Crystal record: MgCuInTe2S (Cm)

This crystal was built from MgCuInTe3 (Cm; itself a constructed crystal) by replacing 33.3% of the Te by S in an ordered pattern.

Our DFT code relaxed the cell in r2SCAN, with our DFT code's soft PAW datasets, plane waves to 500 eV, Gaussian smearing of 0.1 eV. That geometry also served for G0W0@HSE06 (VASP). A copy was also relaxed with PBEsol (our DFT code).

Computing times, on virtual CPUs of a shared Intel Xeon server
Method | k-points | One run
r2SCAN (our DFT code) | 10×10×7 | 5.3 min on 6 CPUs
PBEsol (our DFT code) | 10×10×7 | 4.1 min on 2 CPUs
HISS (our DFT code) | 4×4×3 | 3.4 min on 2 CPUs
HSE06 (VASP) | 4×4×3 | not given
G0W0@HSE06 (VASP) | 3×3×3 | not given
evGW0@r2SCAN (VASP) | 3×3×3 | not given
One run is the wall time to compute the 6-atom cell from scratch, at fixed geometry with those k-points, plus any analysis of its bands, orbitals and charges, which differs between methods. Semilocal runs correct the energies, forces and stresses of HISS (our DFT code) and HSE06 (VASP) for a coarse k-mesh, and a single run's time leaves them out.

The G0W0@HSE06 gap is rough, as its basis and k-mesh aren't fully converged. Spin-orbit coupling is left out of the properties listed below, though the crystal holds Te. The formation energy's elemental references include the S8 molecule.

The crystal is monoclinic (Cm). Its primitive cell in JSON:
{"lattice_angstrom": [[7.0909, -2.149, 0.0284], [7.0909, 2.149, 0.0284], [-2.5439, 0.0, 5.4912]], "species": ["Mg", "Cu", "In", "S", "Te", "Te"], "fractional": [[0.6803, 0.6803, 0.7097], [0.9805, 0.9805, 0.0012], [0.3383, 0.3383, 0.3336], [0.8393, 0.8393, 0.0922], [0.4998, 0.4998, 0.7894], [0.1548, 0.1548, 0.4011]]}

At 0 K, r2SCAN finds no imaginary vibration at the zone centre. Its r2SCAN energy of mixing from MgCuInTe3 and MgCuInS3 in the Cm structure is +39 meV/atom.

Property | r2SCAN | G0W0@HSE06 | PBEsol
Band gap (eV) | 0.19 | 0.82 | 0.00
Formation energy (eV/atom) | −0.667 | n/a | −0.498
Volume per atom (Å³) | 27.94 | n/a | 27.39
Bulk modulus (GPa) | n/a | n/a | 51

The r2SCAN gap is so narrow that the bands may be crossed or inverted. The self-consistent evGW0@r2SCAN in the program VASP gives a band gap of 0.58 eV. The hybrid HISS in our DFT code disagrees on the band gap, giving 1.07 eV.